Trigonal Li2ZrI6 from first principles

Li2ZrI6 was modelled from Na2HfI6 (R-3; itself a constructed crystal) by replacing Na by Li, then replacing Hf by Zr.

We optimised the atoms and lattice with plane-wave HSE06+D3 in VASP, keeping the symmetry. For comparison we relaxed it with r2SCAN+D3(BJ) (our DFT code), r2SCAN+rVV10+SOC (our DFT code) and the machine-learned potential PET-OMAD-S+D3(BJ).

Computing times, on virtual CPUs of a shared AMD EPYC server
Method | k-points | One run
HSE06+D3 (VASP) | 2×2×2 | not given
r2SCAN+D3(BJ) (our DFT code) | 4×4×4 | 51 s on 1 CPU
r2SCAN+rVV10+SOC (our DFT code) | 4×4×4 | 35 s on 2 CPUs
RS-DDH (our DFT code) | 3×3×3 | 40 s on 2 CPUs
PET-OMAD-S+D3(BJ) | n/a | under 1 s on 1 CPU
One run is the wall time to compute the 9-atom cell from scratch, at fixed geometry with those k-points, plus any analysis of its bands, orbitals and charges, which differs between methods. One run of RS-DDH (our DFT code) leaves out the run for its permittivity. Semilocal runs correct the energies, forces and stresses of HSE06+D3 (VASP) for a coarse k-mesh, and a single run's time leaves them out.

The formation energy's elemental references include the I2 molecule. HSE06+D3 (VASP): In tests on layered crystals, this functional mostly had a layer's own lattice within 1%, but put the layers 2 to 3% too far apart. The HSE06+D3 k-mesh is coarse, which can put its gap about 0.05 eV off.

data_Li2ZrI6
_symmetry_space_group_name_H-M 'R-3'
_symmetry_Int_Tables_number 148
_cell_length_a 7.22
_cell_length_b 7.22
_cell_length_c 20.952
_cell_angle_alpha 90
_cell_angle_beta 90
_cell_angle_gamma 120
loop_
_atom_site_label
_atom_site_fract_x
_atom_site_fract_y
_atom_site_fract_z
Li1 0 0 0.333
I1 0.0011 0.3223 0.0795
Zr1 0 0 0

Li has 6 I at 2.96 Å; Zr has 6 I at 2.86 Å.

Property | HSE06+D3 | r2SCAN+D3(BJ) | r2SCAN+rVV10+SOC | PET-OMAD-S+D3(BJ)
Band gap (eV) | 2.69 | 2.03 | 1.66 | n/a
Formation energy (eV/atom) | n/a | −1.477 | −1.479 | −1.412
Volume per atom (Å³) | 35.03 | 34.14 | 33.99 | 29.81
Bulk modulus (GPa) | n/a | n/a | n/a | 20
Harmonic-mean electron mass (m_e) | n/a | 1.638 | 1.643 | n/a
Harmonic-mean hole mass (m_e) | n/a | 0.69 | 0.58 | n/a

In HSE06+D3 the gap is indirect; the valence edge is mainly I p; the conduction edge is mainly Zr d.

At 0 K, HSE06+D3 finds no imaginary vibration at the zone centre.